Relaxed structures: P6/mmm ThNi2(10-11) on I4/m Hf5Te4(110)

7 cells of ThNi2(10-11) on 5 of Hf5Te4(110), with [1-10-1] along [1-1-1]; the film is strained by +1.6% and −4.5% in the plane and +2.8% along its normal. The learned potential PET-MAD placed the film on the substrate, for up to three pairs of terminations. DFT then relaxed up to 6 Å on each side of the interface, with the rest of the substrate held and the rest of the film rigid, and the same atoms of each slab alone.

The interface (50 Hf, 70 Ni, 40 Te and 35 Th atoms), relaxed in r2SCAN+rVV10:
195
Lattice="-1.8867 7.5406 0 -16.9805 -7.5406 0 0 0 40.32" pbc="T T F"
Te -15.095 -1.701 7.41
Te -11.322 -1.701 7.41
Te -7.548 -1.701 7.41
Te -5.662 5.839 7.41
Te -1.888 5.839 7.41
Hf -16.985 0.43 7.829
Hf -13.211 0.43 7.829
Hf -9.438 0.43 7.829
Hf -5.664 0.43 7.829
Hf -1.891 0.43 7.829
Te -16.981 -4.979 8.129
Te -13.208 -4.978 8.129
Te -11.321 2.562 8.129
Te -7.547 2.562 8.129
Te -3.774 2.562 8.129
Hf -16.981 -2.447 9.513
Hf -13.207 -2.447 9.513
Hf -9.434 -2.447 9.513
Hf -5.66 -2.447 9.513
Hf -3.773 5.094 9.513
Hf -15.098 -0.007 10.021
Hf -11.324 -0.007 10.021
Hf -7.551 -0.007 10.021
Hf -3.777 -0.007 10.021
Hf -1.891 7.534 10.021
Hf -15.094 -5.115 10.38
Hf -13.207 2.426 10.38
Hf -9.434 2.426 10.38
Hf -5.66 2.426 10.38
Hf -1.887 2.426 10.38
Te -15.094 -2.537 11.733
Te -11.32 -2.537 11.733
Te -7.547 -2.537 11.733
Te -5.66 5.004 11.733
Te -1.887 5.004 11.733
Hf -16.98 -0.436 12.399
Hf -13.207 -0.436 12.399
Hf -9.434 -0.436 12.399
Hf -5.66 -0.436 12.399
Hf -1.887 -0.436 12.399
Te -16.98 -5.779 12.508
Te -13.207 -5.779 12.508
Te -11.32 1.761 12.508
Te -7.547 1.761 12.508
Te -3.773 1.761 12.508
Te -16.98 -1.761 14.975
Te -13.207 -1.761 14.975
Te -9.434 -1.761 14.975
Te -5.66 -1.761 14.975
Te -3.773 5.779 14.975
Hf -16.98 -7.104 15.085
Hf -15.094 0.436 15.085
Hf -11.32 0.436 15.085
Hf -7.547 0.436 15.085
Hf -3.773 0.436 15.085
Te -15.091 -5.006 15.748
Te -11.337 -4.989 15.685
Te -5.647 2.544 15.739
Te -1.898 2.542 15.703
Te -9.429 2.552 15.687
Hf -15.065 -2.433 17.046
Hf -11.319 -2.426 17.116
Hf -7.583 -2.421 17.051
Hf -5.623 5.119 17.109
Hf -1.928 5.103 17.106
Hf -16.934 0.013 17.512
Hf -13.204 0.004 17.511
Hf -9.47 0.018 17.508
Hf -5.653 0.014 17.518
Hf -1.936 -0.002 17.513
Hf -11.342 2.491 17.835
Hf -17.033 -5.111 17.901
Hf -13.168 -5.058 17.921
Hf -7.568 2.48 17.888
Hf -3.739 2.501 17.924
Te -16.945 -2.55 19.221
Te -5.714 -2.525 19.192
Te -13.246 -2.515 19.285
Te -9.395 -2.539 19.308
Te -3.785 5.037 19.437
Hf -18.757 -0.396 19.802
Te -9.512 1.882 19.94
Te -15.128 -5.625 19.99
Hf -11.274 -0.512 19.964
Hf -7.592 -0.369 19.989
Te -13.145 1.776 20.003
Te -5.706 1.838 19.969
Hf -3.886 -0.51 20.112
Hf -15.138 -0.402 20.143
Te -1.92 1.701 20.069
Ni -5.892 -1.623 21.576
Ni -13.548 -1.866 21.697
Ni -17.184 0.085 21.892
Ni -5.106 4.911 21.919
Ni -10.664 -4.276 22.112
Ni -9.202 0.668 22.068
Ni -1.403 2.579 22.428
Th -7.521 3.447 22.372
Th -13.302 -4.721 22.543
Th -16.7 -2.525 22.584
Ni -6.7 0.415 22.62
Th -8.827 -1.846 22.698
Th -4.128 1.997 22.742
Ni -4.127 -0.647 22.776
Th -1.173 -0.352 22.784
Ni -14.936 -0.257 22.835
Ni -11.591 -2.268 22.914
Th -12.055 0.562 22.854
Ni -2.91 4.426 22.897
Ni -16.171 -5.552 22.997
Ni -10.276 2.795 22.961
Ni -6.316 2.105 24.501
Ni -15.266 -4.148 24.639
Ni -14.055 1.08 24.696
Ni -9.35 4.212 24.674
Ni -1.609 5.419 24.677
Ni -3.003 0.15 24.805
Ni -10.735 -1.139 24.86
Th -5.8 -0.682 25.004
Th -8.946 1.392 25.047
Th -10.32 -3.919 25.126
Th -13.594 -1.725 25.073
Th -16.819 0.483 25.056
Th -4.539 4.844 25.091
Th -1.143 2.694 25.188
Ni -13.16 -4.531 25.604
Ni -16.437 -2.345 25.609
Ni -7.202 4.027 25.565
Ni -8.523 -1.45 25.682
Ni -0.816 -0.243 25.666
Ni -11.879 0.8 25.708
Ni -4.191 2.018 25.662
Ni -16.763 -6.419 27.306
Ni -12.181 -3.187 27.306
Ni -15.416 -1.032 27.306
Ni -7.599 0.045 27.306
Ni -10.834 2.199 27.306
Ni -3.017 3.276 27.306
Ni -6.252 5.431 27.306
Th -15.042 -3.909 27.769
Th -7.226 -2.831 27.769
Th -18.277 -1.754 27.769
Th -10.46 -0.677 27.769
Th -2.644 0.4 27.769
Th -13.695 1.477 27.769
Th -5.878 2.555 27.769
Ni -10.085 -3.55 28.23
Ni -13.319 -1.395 28.23
Ni -5.503 -0.318 28.23
Ni -16.554 0.759 28.23
Ni -8.737 1.836 28.23
Ni -0.921 2.913 28.23
Ni -4.155 5.068 28.23
Ni -13.709 -5.447 29.913
Ni -16.944 -3.293 29.913
Ni -9.127 -2.216 29.913
Ni -12.362 -0.061 29.913
Ni -4.545 1.016 29.913
Ni -7.78 3.17 29.913
Ni -3.198 6.402 29.913
Th -16.576 -6.192 30.31
Th -11.994 -2.96 30.31
Th -15.228 -0.806 30.31
Th -7.412 0.271 30.31
Th -10.646 2.426 30.31
Th -2.83 3.503 30.31
Th -6.064 5.658 30.31
Ni -14.878 -3.702 30.965
Ni -7.061 -2.625 30.965
Ni -18.112 -1.547 30.965
Ni -10.296 -0.47 30.965
Ni -2.479 0.607 30.965
Ni -13.53 1.684 30.965
Ni -5.714 2.762 30.965
Ni -10.578 -4.404 32.541
Ni -13.812 -2.25 32.541
Ni -5.996 -1.172 32.541
Ni -17.047 -0.095 32.541
Ni -9.23 0.982 32.541
Ni -1.414 2.059 32.541
Ni -4.648 4.214 32.541
Ni -16.093 -5.534 32.982
Th -13.382 -5.014 32.963
Th -16.616 -2.86 32.963
Ni -11.511 -2.303 32.982
Th -8.8 -1.783 32.963
Ni -3.694 -1.225 32.982
Ni -14.745 -0.148 32.982
Th -12.035 0.372 32.963
Ni -6.929 0.929 32.982
Th -4.218 1.449 32.963
Ni -10.163 3.084 32.982
Th -7.452 3.603 32.963
Ni -2.347 4.161 32.982
Th -2.87 6.835 32.963

The strained slab of P6/mmm ThNi2(10-11) alone (70 Ni and 35 Th atoms), relaxed in r2SCAN+rVV10:
105
Lattice="-1.8867 7.5406 0 -16.9805 -7.5406 0 0 0 24" pbc="T T F"
Th -13.525 -4.917 6.755
Ni -10.836 -4.434 6.779
Th -16.759 -2.765 6.754
Ni -14.072 -2.28 6.778
Th -8.943 -1.686 6.755
Ni -6.255 -1.204 6.781
Ni -17.306 -0.128 6.781
Th -12.178 0.469 6.755
Ni -9.49 0.95 6.782
Th -4.361 1.544 6.753
Ni -1.673 2.025 6.781
Th -7.595 3.699 6.755
Ni -4.907 4.18 6.782
Th -3.014 6.93 6.753
Ni -16.305 -5.51 7.147
Ni -11.724 -2.277 7.149
Ni -3.906 -1.202 7.147
Ni -14.958 -0.123 7.148
Ni -7.141 0.954 7.148
Ni -10.375 3.109 7.148
Ni -2.558 4.184 7.147
Ni -15.257 -4.037 8.756
Ni -7.438 -2.957 8.755
Ni -10.673 -0.803 8.755
Ni -2.856 0.273 8.753
Ni -13.908 1.349 8.756
Ni -6.089 2.428 8.754
Ni -1.509 5.66 8.753
Th -10.336 -3.759 9.393
Th -13.571 -1.605 9.393
Th -5.753 -0.527 9.395
Th -16.805 0.55 9.395
Th -8.987 1.628 9.395
Th -1.172 2.704 9.394
Th -4.405 4.859 9.395
Ni -13.218 -4.485 9.857
Ni -16.451 -2.33 9.857
Ni -8.635 -1.253 9.857
Ni -0.818 -0.176 9.856
Ni -11.87 0.901 9.857
Ni -4.051 1.978 9.856
Ni -7.287 4.132 9.856
Ni -16.808 -6.378 11.548
Ni -12.225 -3.146 11.548
Ni -15.46 -0.992 11.548
Ni -7.643 0.085 11.548
Ni -10.878 2.24 11.548
Ni -3.061 3.317 11.548
Ni -6.296 5.472 11.548
Th -15.087 -3.868 12.01
Th -7.27 -2.791 12.01
Th -18.321 -1.714 12.01
Th -10.504 -0.636 12.01
Th -2.688 0.441 12.01
Th -13.739 1.518 12.01
Th -5.922 2.595 12.01
Ni -10.129 -3.509 12.472
Ni -13.363 -1.355 12.472
Ni -5.547 -0.278 12.472
Ni -16.598 0.8 12.472
Ni -8.781 1.877 12.472
Ni -0.965 2.954 12.472
Ni -4.199 5.109 12.472
Ni -13.754 -5.407 14.154
Ni -16.988 -3.252 14.154
Ni -9.172 -2.175 14.154
Ni -12.406 -0.021 14.154
Ni -4.589 1.057 14.154
Ni -7.824 3.211 14.154
Ni -3.242 6.443 14.154
Th -16.62 -6.151 14.552
Th -12.038 -2.92 14.552
Th -4.222 -1.842 14.552
Th -15.272 -0.765 14.552
Th -7.456 0.312 14.552
Th -10.69 2.467 14.552
Th -2.874 3.544 14.552
Ni -14.922 -3.661 15.206
Ni -7.105 -2.584 15.206
Ni -18.156 -1.507 15.206
Ni -10.34 -0.429 15.206
Ni -2.523 0.648 15.206
Ni -13.574 1.725 15.206
Ni -5.758 2.802 15.206
Ni -10.622 -4.363 16.783
Ni -13.856 -2.209 16.783
Ni -6.04 -1.132 16.783
Ni -17.091 -0.054 16.783
Ni -9.274 1.023 16.783
Ni -1.458 2.1 16.783
Ni -4.692 4.255 16.783
Ni -16.137 -5.494 17.223
Th -13.426 -4.974 17.204
Th -16.661 -2.819 17.204
Ni -11.555 -2.262 17.223
Th -8.844 -1.742 17.204
Ni -3.738 -1.185 17.223
Ni -14.789 -0.107 17.223
Th -12.079 0.413 17.204
Ni -6.973 0.97 17.223
Th -4.262 1.49 17.204
Ni -10.207 3.124 17.223
Th -7.497 3.644 17.204
Ni -2.391 4.202 17.223
Th -2.914 6.876 17.204
